Relaxed point defects in ScGa15N16 (I-43m)

Each is one defect in a periodic cell, named by the atoms that it adds and removes. Nearby atoms may have rearranged, and its site needn't be the most stable one. Unless it was free, the lattice is the bulk crystal's, which may come from another functional.

One interstitial N atom (Ga60N65Sc4, charge -1), loosely relaxed in r2SCAN:
129
Lattice="-9.0431 -9.0431 0 -9.0431 0 -9.0431 0 -9.0431 -9.0431" pbc="T T T"
Ga -11.31 -11.32 -18.065
N -14.668 -14.646 -16.971
N -12.439 -12.446 -16.952
N -10.26 -10.285 -16.865
N -8.376 -8.135 -16.382
Ga -9.046 -11.326 -15.799
Ga -11.285 -9.049 -15.799
N -12.382 -14.764 -14.765
N -14.752 -12.374 -14.762
N -14.691 -16.958 -14.705
N -16.958 -14.647 -14.677
N -10.179 -12.468 -14.681
N -12.442 -10.185 -14.686
N -7.906 -10.244 -14.646
N -10.253 -7.914 -14.592
Sc -13.565 -13.568 -13.566
Ga -11.28 -11.293 -13.564
Ga -13.552 -9.051 -13.567
Ga -9.036 -9.052 -13.593
Ga -6.808 -6.804 -13.586
Ga -11.32 -6.781 -13.527
N -12.44 -16.956 -12.454
N -10.171 -14.691 -12.451
N -14.672 -10.183 -12.454
N -14.756 -14.768 -12.388
N -7.907 -12.452 -12.441
N -16.941 -12.443 -12.448
N -12.368 -12.384 -12.38
N -10.157 -10.173 -12.433
N -5.629 -10.178 -12.444
N -12.435 -7.919 -12.448
N -7.92 -7.923 -12.445
N -10.174 -5.622 -12.436
Ga -11.304 -18.061 -11.315
Ga -9.034 -15.802 -11.312
Ga -11.277 -13.561 -11.291
Ga -6.783 -13.541 -11.308
Ga -18.058 -11.319 -11.32
Ga -13.551 -11.291 -11.292
Ga -9.031 -11.321 -11.329
Ga -4.494 -11.265 -11.284
Ga -15.788 -9.05 -11.296
Ga -11.316 -9.046 -11.329
Ga -6.761 -9.047 -11.333
Ga -13.513 -6.782 -11.333
Ga -9.046 -6.767 -11.332
Ga -4.522 -6.802 -11.296
Ga -11.268 -4.491 -11.278
Ga -6.79 -4.533 -11.294
N -16.86 -10.281 -10.272
N -14.581 -7.914 -10.267
N -10.227 -16.872 -10.242
N -12.436 -14.691 -10.186
N -7.912 -14.641 -10.196
N -14.669 -12.464 -10.188
N -10.156 -12.428 -10.167
N -5.625 -12.426 -10.185
N -12.422 -10.17 -10.167
N -7.848 -10.227 -10.24
N -3.371 -10.152 -10.158
N -10.228 -7.854 -10.242
N -5.647 -7.925 -10.166
N -7.917 -5.66 -10.168
N -12.425 -5.622 -10.185
N -10.149 -3.381 -10.159
Ga -13.551 -13.571 -9.053
Ga -15.792 -11.322 -9.059
Ga -6.754 -11.308 -9.056
Ga -11.32 -6.766 -9.06
Ga -11.298 -15.804 -9.048
Ga -9.032 -13.55 -9.043
Ga -11.318 -11.32 -9.045
Ga -13.585 -9.049 -9.047
Sc -9.039 -9.039 -9.043
Ga -4.5 -9.031 -9.036
Ga -6.755 -6.764 -9.04
Ga -9.031 -4.518 -9.043
Sc -9.029 -0.019 -9.036
N -16.381 -8.123 -8.396
N -10.181 -14.646 -7.923
N -12.429 -12.453 -7.92
N -7.915 -12.411 -7.927
N -14.642 -10.238 -7.914
N -10.231 -10.23 -7.857
N -5.644 -10.155 -7.924
N -12.432 -7.922 -7.933
N -7.844 -7.851 -7.856
N -3.366 -7.915 -7.916
N -10.157 -5.661 -7.929
N -5.629 -5.645 -7.913
N -7.91 -3.395 -7.922
Ga -11.295 -13.542 -6.793
Ga -6.8 -13.549 -6.809
Ga -13.544 -11.317 -6.797
Ga -9.043 -11.309 -6.764
Ga -4.518 -11.286 -6.799
Ga -11.324 -9.046 -6.771
Ga -6.752 -9.028 -6.764
Ga -13.573 -6.802 -6.821
Ga -9.026 -6.762 -6.765
Ga -4.496 -6.795 -6.797
Ga -11.286 -4.537 -6.801
Ga -6.785 -4.514 -6.799
Ga -6.753 -0.059 -6.757
Ga -0.149 -6.674 -6.635
N -7.913 -10.154 -5.655
N -10.154 -7.925 -5.66
N -3.329 -5.693 -5.707
N -5.688 -3.351 -5.703
N -10.173 -12.426 -5.635
N -12.435 -10.177 -5.641
N -5.627 -7.905 -5.641
N -7.897 -5.644 -5.641
Ga -9.038 -13.538 -4.508
Ga -11.276 -11.266 -4.505
Ga -6.788 -11.283 -4.528
Ga -13.566 -9.039 -4.534
Ga -9.025 -9.031 -4.511
Ga -11.284 -6.8 -4.537
Ga -6.784 -6.796 -4.51
Ga -9.038 -4.527 -4.523
Sc -4.501 -4.506 -4.506
Ga -6.784 -2.274 -4.51
N -10.149 -10.152 -3.384
N -7.903 -7.915 -3.379
N -5.696 -5.697 -3.339
N -3.311 -3.31 -3.322
Ga -6.624 -6.668 -0.166
Ga -4.498 -4.496 -0.007

One interstitial N atom (Ga60N65Sc4, charge -3), loosely relaxed in r2SCAN:
129
Lattice="-9.0431 -9.0431 0 -9.0431 0 -9.0431 0 -9.0431 -9.0431" pbc="T T T"
N -14.665 -14.665 -16.959
N -12.465 -12.465 -16.958
N -16.693 -16.877 -16.877
N -10.253 -10.437 -16.878
N -12.37 -14.762 -14.762
N -14.748 -12.382 -14.757
N -14.664 -16.957 -14.665
N -16.965 -14.698 -14.699
N -10.174 -12.467 -14.666
N -12.433 -10.165 -14.699
N -7.918 -10.17 -14.691
N -10.161 -7.928 -14.431
Sc -13.561 -13.569 -13.562
Ga -9.044 -13.563 -13.563
Ga -11.289 -11.277 -13.575
Ga -6.801 -11.286 -13.579
Ga -13.552 -9.047 -13.578
Ga -4.525 -9.043 -13.563
Ga -6.811 -6.799 -13.574
Ga -9.04 -4.536 -13.578
Ga -9.032 -9.056 -13.51
Ga -11.297 -6.791 -13.524
N -12.465 -16.957 -12.466
N -10.173 -14.666 -12.466
N -16.946 -12.455 -12.455
N -14.676 -10.184 -12.455
N -14.75 -14.759 -12.379
N -12.372 -12.38 -12.379
N -7.899 -12.446 -12.448
N -10.165 -10.196 -12.406
N -5.641 -10.188 -12.448
N -12.474 -7.911 -12.417
N -7.891 -7.924 -12.405
N -10.177 -5.614 -12.417
Ga -11.286 -13.575 -11.276
Ga -6.802 -13.577 -11.287
Ga -18.063 -11.315 -11.316
Ga -13.557 -11.293 -11.294
Ga -9.034 -11.326 -11.327
Ga -4.511 -11.286 -11.287
Ga -15.817 -9.068 -11.316
Ga -6.761 -9.054 -11.327
Ga -11.322 -9.041 -11.333
Ga -13.582 -6.807 -11.286
Ga -9.047 -6.766 -11.333
Ga -4.514 -6.802 -11.276
Ga -11.281 -4.506 -11.287
Ga -6.795 -4.532 -11.293
N -10.25 -16.881 -10.44
N -16.875 -10.257 -10.258
N -12.43 -14.701 -10.164
N -7.917 -14.689 -10.171
N -14.675 -12.456 -10.185
N -10.163 -12.404 -10.195
N -5.64 -12.447 -10.19
N -12.431 -10.165 -10.164
N -7.85 -10.237 -10.238
N -3.398 -10.17 -10.17
N -14.685 -7.93 -10.184
N -10.23 -7.857 -10.234
N -5.684 -7.924 -10.195
N -7.923 -5.657 -10.165
N -12.448 -5.64 -10.184
N -10.158 -3.404 -10.184
Ga -9.031 -13.509 -9.056
Ga -15.816 -11.316 -9.068
Ga -6.76 -11.328 -9.054
Ga -4.578 -9.057 -9.056
Ga -11.325 -6.764 -9.057
Ga -13.551 -13.579 -9.047
Ga -4.525 -13.562 -9.044
Ga -11.323 -11.333 -9.041
Ga -13.577 -9.05 -9.049
Sc -9.038 -9.05 -9.043
Sc -0.083 -8.961 -8.958
Ga -15.783 -6.769 -9.041
Ga -6.755 -6.764 -9.041
Ga -2.212 -6.832 -8.975
Ga -9.039 -4.512 -9.049
Ga -11.319 -2.305 -9.041
N -10.16 -14.43 -7.928
N -12.474 -12.419 -7.912
N -7.891 -12.404 -7.923
N -14.685 -10.186 -7.929
N -10.233 -10.237 -7.855
N -5.684 -10.196 -7.923
N -12.432 -7.926 -7.927
N -7.851 -7.854 -7.855
N -3.657 -7.929 -7.927
N -1.177 -7.867 -7.869
N -10.162 -5.656 -7.926
N -5.668 -5.614 -7.912
N -7.903 -3.404 -7.929
Ga -6.81 -13.574 -6.8
Ga -11.298 -13.524 -6.791
Ga -13.582 -11.289 -6.806
Ga -9.047 -11.335 -6.764
Ga -4.514 -11.278 -6.8
Ga -11.326 -9.057 -6.763
Ga -15.781 -9.04 -6.768
Ga -6.753 -9.041 -6.763
Ga -2.216 -8.97 -6.833
Ga -13.569 -6.799 -6.801
Ga -9.031 -6.762 -6.763
Ga -4.563 -6.79 -6.79
Ga -0.074 -6.829 -6.831
Ga -11.289 -4.519 -6.8
Ga -6.798 -4.506 -6.806
Ga -9.048 -2.307 -6.768
N -7.922 -10.166 -5.658
N -10.161 -7.927 -5.658
N -3.343 -5.702 -5.703
N -5.71 -3.333 -5.708
N -10.177 -12.42 -5.613
N -12.449 -10.183 -5.64
N -5.668 -7.911 -5.613
N -7.904 -5.639 -5.64
Ga -11.283 -11.288 -4.508
Ga -6.793 -11.295 -4.532
Ga -9.038 -9.05 -4.512
Ga -11.287 -6.801 -4.52
Ga -6.799 -6.805 -4.507
Sc -4.522 -4.522 -4.518
N -10.159 -10.186 -3.406
N -7.902 -7.929 -3.406
N -5.712 -5.709 -3.332
N -3.335 -3.331 -3.332
Ga -11.318 -9.041 -2.307
Ga -9.047 -6.769 -2.307

One interstitial N atom (Ga60N65Sc4, charge +2, atomic moments summing to 0.7 μB), loosely relaxed in r2SCAN:
129
Lattice="-9.0431 -9.0431 0 -9.0431 0 -9.0431 0 -9.0431 -9.0431" pbc="T T T"
N -14.669 -14.699 -16.968
N -12.43 -12.46 -16.967
N -16.901 -16.893 -16.903
N -10.235 -10.228 -16.903
Ga -18.057 -15.807 -15.806
Ga -11.322 -9.072 -15.805
N -12.364 -14.765 -14.77
N -14.742 -12.387 -14.769
N -14.671 -16.964 -14.702
N -16.934 -14.696 -14.696
N -10.165 -12.458 -14.702
N -12.433 -10.195 -14.696
N -7.923 -10.163 -14.734
N -10.153 -7.933 -14.699
Ga -18.053 -13.585 -13.578
Sc -13.552 -13.577 -13.574
Ga -11.271 -11.31 -13.572
Ga -6.829 -11.257 -13.6
Ga -13.544 -9.076 -13.577
Ga -9.001 -9.084 -13.57
Ga -6.775 -6.814 -13.572
Ga -11.041 -7.046 -13.292
N -12.433 -16.962 -12.464
N -10.166 -14.696 -12.464
N -16.947 -12.45 -12.465
N -7.881 -12.464 -12.466
N -14.678 -10.182 -12.465
N -5.622 -10.204 -12.465
N -14.748 -14.767 -12.387
N -12.362 -12.381 -12.387
N -10.14 -10.185 -12.441
N -12.43 -7.986 -12.397
N -7.9 -7.945 -12.441
N -10.101 -5.657 -12.398
Ga -11.272 -13.569 -11.314
Ga -6.823 -13.595 -11.263
Ga -18.067 -11.325 -11.335
Ga -13.558 -11.297 -11.313
Ga -9.009 -11.338 -11.334
Ga -4.491 -11.262 -11.263
Ga -15.803 -9.062 -11.336
Ga -11.29 -9.112 -11.28
Ga -6.748 -9.076 -11.334
Ga -13.561 -6.821 -11.278
Ga -8.974 -6.796 -11.281
Ga -4.517 -6.813 -11.314
Ga -11.265 -4.524 -11.278
Ga -6.788 -4.528 -11.313
N -16.895 -10.234 -10.252
N -10.231 -16.898 -10.239
N -12.439 -14.69 -10.199
N -7.923 -14.728 -10.168
N -5.622 -12.464 -10.203
N -14.685 -12.444 -10.201
N -10.146 -12.443 -10.179
N -7.836 -10.25 -10.244
N -12.438 -10.182 -10.17
N -3.358 -10.162 -10.168
N -14.696 -7.938 -10.173
N -10.206 -7.879 -10.245
N -5.642 -7.939 -10.179
N -12.426 -5.659 -10.199
N -7.904 -5.647 -10.171
N -10.148 -3.39 -10.173
Ga -11.322 -15.807 -9.084
Ga -13.565 -13.563 -9.098
Ga -9.008 -13.571 -9.078
Ga -15.809 -11.32 -9.075
Ga -11.299 -11.297 -9.093
Ga -6.748 -11.338 -9.067
Ga -4.515 -9.077 -9.077
Sc -18.081 -9.048 -9.051
Ga -13.562 -9.045 -9.054
Ga -11.303 -6.782 -9.063
Ga -6.788 -6.786 -9.092
Ga -13.544 -4.542 -9.055
Ga -9.04 -4.523 -9.054
Sc -9.022 -9.062 -9.041
Ga -15.794 -6.783 -9.041
Ga -11.303 -2.292 -9.04
N -12.455 -12.409 -7.968
N -5.676 -5.63 -7.967
N -10.163 -14.707 -7.93
N -7.907 -12.447 -7.938
N -10.221 -10.257 -7.866
N -14.702 -10.16 -7.949
N -5.639 -10.178 -7.937
N -12.415 -7.937 -7.942
N -7.828 -7.863 -7.866
N -3.378 -7.923 -7.93
N -10.149 -5.671 -7.942
N -7.926 -3.384 -7.948
Ga -11.119 -13.351 -7.028
Ga -4.733 -6.967 -7.027
Ga -6.773 -13.573 -6.813
Ga -13.58 -11.263 -6.824
Ga -9.007 -11.313 -6.784
Ga -4.513 -11.313 -6.813
Ga -11.31 -9.058 -6.783
Ga -6.772 -9.078 -6.784
Ga -15.797 -9.031 -6.789
Ga -13.538 -6.81 -6.814
Ga -9.028 -6.775 -6.782
Ga -11.275 -4.549 -6.814
Ga -6.822 -4.505 -6.823
Ga -9.055 -2.289 -6.789
N -3.607 -5.437 -6.053
N -5.742 -3.3 -5.769
N -10.165 -12.455 -5.657
N -12.434 -10.192 -5.663
N -7.911 -10.175 -5.665
N -10.15 -7.936 -5.678
N -5.63 -7.92 -5.656
N -7.893 -5.651 -5.662
N -3.28 -5.764 -4.932
Ga -11.276 -6.811 -4.552
Ga -11.272 -11.272 -4.528
Ga -6.784 -11.302 -4.542
Ga -13.549 -9.05 -4.543
Ga -9.036 -9.049 -4.537
Ga -6.812 -6.813 -4.528
Ga -9.035 -4.537 -4.543
Sc -4.74 -4.301 -4.316
N -10.148 -10.167 -3.403
N -7.919 -7.937 -3.403
N -5.729 -5.759 -3.319
N -3.283 -3.312 -3.319
Ga -11.302 -9.035 -2.299
Ga -9.051 -6.784 -2.3

One interstitial N atom (Ga60N65Sc4, charge -2, atomic moments summing to 0.8 μB), loosely relaxed in r2SCAN:
129
Lattice="-9.0431 -9.0431 0 -9.0431 0 -9.0431 0 -9.0431 -9.0431" pbc="T T T"
N -14.651 -14.659 -16.955
N -12.445 -12.433 -16.958
N -16.69 -16.88 -16.884
N -10.233 -10.291 -16.902
Ga -9.057 -11.296 -15.817
Ga -9.05 -6.865 -15.807
N -12.367 -14.75 -14.762
N -14.746 -12.38 -14.756
N -14.658 -16.954 -14.666
N -16.947 -14.701 -14.681
N -10.177 -12.433 -14.688
N -12.437 -10.154 -14.693
N -7.915 -10.155 -14.688
N -10.157 -7.926 -14.435
Sc -13.561 -13.566 -13.559
Ga -9.05 -13.546 -13.578
Ga -11.292 -11.269 -13.569
Ga -6.802 -11.287 -13.578
Ga -6.798 -6.807 -13.558
Ga -9.037 -4.538 -13.572
Ga -9.03 -9.06 -13.493
Ga -11.298 -6.788 -13.507
N -12.463 -16.956 -12.471
N -10.175 -14.661 -12.476
N -16.948 -12.453 -12.451
N -14.676 -10.187 -12.453
N -14.752 -14.755 -12.375
N -12.369 -12.377 -12.377
N -7.904 -12.447 -12.448
N -10.164 -10.198 -12.396
N -5.644 -10.187 -12.448
N -12.47 -7.913 -12.414
N -7.897 -7.922 -12.399
N -10.178 -5.609 -12.411
Ga -11.287 -13.578 -11.281
Ga -6.801 -13.578 -11.29
Ga -18.065 -11.313 -11.318
Ga -13.555 -11.294 -11.29
Ga -9.039 -11.34 -11.315
Ga -4.515 -11.287 -11.289
Ga -15.806 -9.063 -11.325
Ga -6.769 -9.061 -11.324
Ga -11.322 -9.043 -11.323
Ga -13.575 -6.8 -11.285
Ga -9.049 -6.761 -11.323
Ga -4.528 -6.81 -11.287
Ga -11.281 -4.495 -11.276
Ga -6.797 -4.529 -11.289
N -10.239 -16.895 -10.452
N -16.874 -10.248 -10.257
N -12.442 -14.706 -10.178
N -7.91 -14.711 -10.176
N -14.676 -12.454 -10.181
N -10.159 -12.439 -10.171
N -5.643 -12.449 -10.187
N -12.424 -10.174 -10.159
N -7.858 -10.246 -10.233
N -3.405 -10.157 -10.175
N -14.675 -7.933 -10.182
N -10.231 -7.856 -10.233
N -5.693 -7.923 -10.193
N -12.444 -5.634 -10.178
N -7.93 -5.647 -10.16
N -10.165 -3.376 -10.165
Ga -9.029 -13.568 -9.052
Ga -15.812 -11.314 -9.066
Ga -6.775 -11.343 -9.051
Ga -4.602 -9.066 -9.059
Ga -11.322 -6.761 -9.055
Sc -9.052 -17.972 -9.028
Ga -4.511 -13.547 -9.041
Ga -11.319 -11.342 -9.037
Ga -2.273 -11.295 -9.035
Ga -13.564 -9.053 -9.047
Sc -9.042 -9.05 -9.04
Ga -2.278 -6.876 -9.044
Ga -15.754 -6.761 -9.043
Ga -6.767 -6.76 -9.042
Ga -9.045 -4.502 -9.044
Ga -4.513 -4.541 -9.049
N -10.152 -14.553 -7.915
N -12.452 -12.45 -7.908
N -7.911 -12.437 -7.924
N -14.674 -10.191 -7.928
N -10.232 -10.245 -7.854
N -5.698 -10.204 -7.923
N -12.427 -7.926 -7.925
N -7.854 -7.854 -7.854
N -3.664 -7.94 -7.927
N -1.18 -7.821 -7.881
N -10.163 -5.65 -7.925
N -5.678 -5.61 -7.913
N -7.924 -3.375 -7.924
Ga -6.801 -13.576 -6.795
Ga -13.569 -11.304 -6.806
Ga -9.05 -11.344 -6.766
Ga -4.519 -11.271 -6.797
Ga -11.322 -9.06 -6.765
Ga -15.761 -9.046 -6.762
Ga -6.765 -9.046 -6.763
Ga -2.262 -8.921 -6.785
Ga -13.556 -6.797 -6.798
Ga -9.035 -6.76 -6.765
Ga -4.585 -6.791 -6.792
Ga -11.288 -4.511 -6.803
Ga -6.812 -4.494 -6.806
Ga -2.255 -4.534 -6.788
N -7.927 -10.177 -5.661
N -10.161 -7.928 -5.659
N -3.35 -5.724 -5.7
N -5.712 -3.335 -5.711
N -10.18 -12.45 -5.632
N -12.444 -10.19 -5.645
N -5.677 -7.914 -5.615
N -7.912 -5.632 -5.644
Ga -11.283 -11.305 -4.522
Ga -6.794 -11.296 -4.531
Ga -9.039 -9.055 -4.521
Ga -4.519 -9.04 -4.527
Ga -11.287 -6.799 -4.529
Ga -6.805 -6.799 -4.513
Sc -4.525 -4.525 -4.516
Ga -4.521 -0.009 -4.522
N -10.16 -10.195 -3.418
N -7.903 -7.933 -3.412
N -5.713 -5.713 -3.333
N -3.336 -3.333 -3.333
Ga -11.322 -9.052 -2.328
Ga -9.043 -6.765 -2.331

One interstitial Sc atom (Ga60N64Sc5, charge +3), loosely relaxed in r2SCAN:
129
Lattice="-9.0431 -9.0431 0 -9.0431 0 -9.0431 0 -9.0431 -9.0431" pbc="T T T"
N -14.683 -14.683 -16.955
N -12.446 -12.446 -16.954
N -16.828 -16.931 -16.933
N -10.197 -10.301 -16.934
Ga -17.759 -15.802 -15.803
Ga -11.331 -9.37 -15.808
N -12.378 -14.751 -14.753
N -14.682 -16.952 -14.684
N -14.759 -12.37 -14.745
N -10.177 -12.447 -14.684
N -7.92 -10.165 -14.706
N -10.137 -7.945 -14.67
N -16.893 -14.643 -14.644
N -12.486 -10.236 -14.643
Sc -13.565 -13.563 -13.559
Ga -6.799 -11.286 -13.564
Ga -18.067 -13.544 -13.545
Ga -11.277 -11.322 -13.53
Ga -13.585 -9.062 -13.544
Ga -8.996 -9.089 -13.516
Ga -6.762 -6.808 -13.529
Ga -11.284 -6.802 -13.302
N -12.445 -16.952 -12.447
N -14.762 -14.746 -12.369
N -10.177 -14.683 -12.447
N -16.947 -12.436 -12.439
N -12.383 -12.365 -12.37
N -7.909 -12.443 -12.446
N -14.693 -10.182 -12.439
N -10.169 -10.166 -12.427
N -5.642 -10.176 -12.445
N -12.473 -7.941 -12.403
N -7.919 -7.917 -12.426
N -10.145 -5.613 -12.404
Ga -6.801 -13.561 -11.288
Ga -11.276 -13.524 -11.326
Ga -18.073 -11.32 -11.322
Ga -13.566 -11.282 -11.286
Ga -9.024 -11.317 -11.321
Ga -4.525 -11.285 -11.288
Ga -15.81 -9.056 -11.322
Ga -11.315 -9.061 -11.287
Ga -6.768 -9.061 -11.32
Ga -13.593 -6.793 -11.261
Ga -9.025 -6.77 -11.287
Ga -4.56 -6.81 -11.325
Ga -11.293 -4.494 -11.261
Ga -6.804 -4.52 -11.286
N -10.195 -16.932 -10.3
N -7.921 -14.703 -10.167
N -12.487 -14.641 -10.24
N -14.692 -12.437 -10.186
N -10.169 -12.422 -10.168
N -5.641 -12.444 -10.179
N -16.895 -10.234 -10.237
N -12.443 -10.16 -10.164
N -7.859 -10.227 -10.23
N -3.382 -10.165 -10.167
N -14.697 -7.933 -10.17
N -10.234 -7.851 -10.238
N -5.662 -7.917 -10.168
N -12.446 -5.64 -10.182
N -7.924 -5.642 -10.164
N -10.153 -3.39 -10.17
Ga -11.326 -15.8 -9.375
Ga -13.586 -13.542 -9.064
Ga -8.994 -13.51 -9.093
Ga -15.808 -11.321 -9.059
Ga -11.318 -11.284 -9.064
Ga -6.766 -11.319 -9.064
Sc -18.068 -9.06 -9.057
Ga -4.575 -9.092 -9.092
Ga -15.767 -6.756 -9.07
Ga -6.8 -6.768 -9.063
Ga -11.329 -2.32 -9.07
Ga -13.563 -9.038 -9.04
Sc -9.049 -9.036 -9.031
Ga -11.323 -6.762 -9.047
Ga -9.048 -4.523 -9.04
N -10.139 -14.664 -7.948
N -12.475 -12.401 -7.944
N -7.918 -12.423 -7.918
N -14.696 -10.169 -7.934
N -5.662 -10.167 -7.918
N -3.417 -7.952 -7.947
N -12.43 -7.923 -7.925
N -10.163 -5.655 -7.925
N -5.683 -5.611 -7.943
N -7.917 -3.389 -7.934
N -10.238 -10.239 -7.85
N -7.846 -7.847 -7.85
Ga -6.761 -13.526 -6.809
Ga -11.284 -13.297 -6.806
Ga -13.593 -11.26 -6.793
Ga -9.025 -11.286 -6.769
Ga -4.56 -11.325 -6.809
Ga -15.765 -9.067 -6.758
Ga -6.799 -9.061 -6.769
Ga -11.325 -9.044 -6.764
Ga -13.549 -6.797 -6.8
Ga -9.041 -6.761 -6.764
Ga -4.787 -6.8 -6.802
Sc -2.204 -6.838 -6.842
Ga -11.288 -4.537 -6.8
Ga -6.826 -4.492 -6.793
Ga -9.019 -2.32 -6.758
N -10.163 -7.923 -5.658
N -3.348 -5.698 -5.696
N -5.714 -3.329 -5.714
N -10.146 -12.403 -5.613
N -12.447 -10.179 -5.641
N -7.924 -10.162 -5.645
N -5.683 -7.94 -5.612
N -7.906 -5.639 -5.642
Ga -11.294 -11.259 -4.495
Ga -6.802 -11.284 -4.523
Ga -9.047 -9.038 -4.525
Ga -11.287 -6.799 -4.539
Ga -6.827 -6.792 -4.495
Ga -9.042 -4.522 -4.523
Sc -4.563 -4.479 -4.476
Ga -4.521 -0.001 -4.523
N -10.153 -10.168 -3.392
N -7.918 -7.932 -3.391
N -5.716 -5.714 -3.329
N -3.328 -3.326 -3.328
Ga -11.328 -9.067 -2.32
Ga -9.018 -6.757 -2.321
Ga -4.521 -4.522 -0.003

One interstitial Sc atom (Ga60N64Sc5, charge +2, atomic moments summing to 0.7 μB), loosely relaxed in r2SCAN:
129
Lattice="-9.0431 -9.0431 0 -9.0431 0 -9.0431 0 -9.0431 -9.0431" pbc="T T T"
N -14.682 -14.682 -16.955
N -12.447 -12.447 -16.955
N -16.824 -16.931 -16.934
N -10.197 -10.304 -16.934
Ga -17.76 -15.8 -15.8
Ga -11.331 -9.368 -15.801
N -12.378 -14.751 -14.753
N -14.681 -16.952 -14.683
N -14.759 -12.369 -14.744
N -10.177 -12.448 -14.684
N -7.919 -10.166 -14.706
N -10.136 -7.948 -14.667
N -16.884 -14.639 -14.642
N -12.49 -10.245 -14.641
Sc -13.566 -13.562 -13.56
Ga -6.8 -11.285 -13.565
Ga -18.067 -13.545 -13.547
Ga -11.278 -11.323 -13.529
Ga -13.584 -9.062 -13.546
Ga -8.997 -9.088 -13.517
Ga -6.762 -6.807 -13.529
Ga -11.282 -6.804 -13.301
N -12.446 -16.952 -12.448
N -14.761 -14.744 -12.369
N -10.176 -14.682 -12.449
N -16.947 -12.435 -12.437
N -12.385 -12.367 -12.369
N -7.909 -12.444 -12.447
N -14.694 -10.182 -12.437
N -10.167 -10.168 -12.426
N -5.642 -10.176 -12.446
N -12.475 -7.943 -12.398
N -7.918 -7.918 -12.425
N -10.143 -5.611 -12.399
Ga -6.801 -13.561 -11.288
Ga -11.277 -13.526 -11.325
Ga -18.074 -11.319 -11.321
Ga -13.567 -11.282 -11.285
Ga -9.024 -11.318 -11.321
Ga -4.524 -11.285 -11.288
Ga -15.811 -9.055 -11.321
Ga -11.316 -9.062 -11.287
Ga -6.767 -9.062 -11.321
Ga -13.592 -6.794 -11.262
Ga -9.024 -6.77 -11.287
Ga -4.559 -6.808 -11.324
Ga -11.292 -4.494 -11.262
Ga -6.804 -4.519 -11.285
N -10.195 -16.933 -10.305
N -7.92 -14.702 -10.168
N -12.489 -14.639 -10.245
N -14.693 -12.435 -10.184
N -10.167 -12.422 -10.17
N -5.641 -12.444 -10.18
N -16.899 -10.23 -10.233
N -12.443 -10.161 -10.163
N -7.857 -10.229 -10.232
N -3.383 -10.165 -10.168
N -14.697 -7.932 -10.169
N -10.233 -7.852 -10.237
N -5.663 -7.918 -10.169
N -12.445 -5.64 -10.182
N -7.924 -5.642 -10.163
N -10.153 -3.389 -10.17
Ga -11.328 -15.8 -9.372
Ga -13.585 -13.544 -9.065
Ga -8.998 -13.513 -9.091
Ga -15.809 -11.32 -9.058
Ga -11.317 -11.286 -9.064
Ga -6.766 -11.32 -9.065
Sc -18.073 -9.055 -9.053
Ga -4.572 -9.087 -9.09
Ga -15.768 -6.756 -9.069
Ga -6.799 -6.768 -9.064
Ga -11.329 -2.318 -9.069
Ga -13.564 -9.038 -9.041
Sc -9.047 -9.038 -9.036
Ga -11.323 -6.763 -9.049
Ga -9.047 -4.522 -9.041
N -10.14 -14.664 -7.949
N -12.476 -12.398 -7.946
N -7.917 -12.423 -7.92
N -14.696 -10.168 -7.933
N -10.236 -10.237 -7.852
N -5.663 -10.168 -7.919
N -12.43 -7.922 -7.925
N -3.419 -7.947 -7.947
N -7.849 -7.849 -7.852
N -10.163 -5.655 -7.925
N -5.687 -5.61 -7.945
N -7.918 -3.389 -7.933
Ga -6.761 -13.526 -6.809
Ga -11.285 -13.3 -6.804
Ga -13.592 -11.261 -6.795
Ga -9.024 -11.288 -6.769
Ga -4.56 -11.324 -6.808
Ga -15.766 -9.066 -6.758
Ga -6.798 -9.061 -6.769
Ga -11.323 -9.045 -6.765
Ga -13.549 -6.797 -6.8
Ga -9.04 -6.762 -6.765
Ga -4.785 -6.801 -6.802
Sc -2.202 -6.839 -6.836
Ga -11.289 -4.536 -6.8
Ga -6.825 -4.494 -6.795
Ga -9.02 -2.319 -6.757
N -10.163 -7.923 -5.658
N -3.35 -5.695 -5.696
N -5.715 -3.328 -5.715
N -10.143 -12.399 -5.612
N -12.446 -10.178 -5.642
N -7.924 -10.162 -5.646
N -5.688 -7.943 -5.611
N -7.907 -5.639 -5.642
Ga -11.292 -11.261 -4.497
Ga -6.802 -11.283 -4.522
Ga -13.563 -9.044 -4.524
Ga -9.047 -9.039 -4.525
Ga -11.287 -6.799 -4.539
Ga -6.826 -6.793 -4.497
Ga -9.042 -4.522 -4.524
Sc -4.563 -4.479 -4.481
N -10.154 -10.168 -3.392
N -7.918 -7.932 -3.392
N -5.716 -5.713 -3.329
N -3.329 -3.326 -3.329
Ga -11.328 -9.066 -2.32
Ga -9.019 -6.757 -2.32
Ga -4.52 -4.522 -0.004
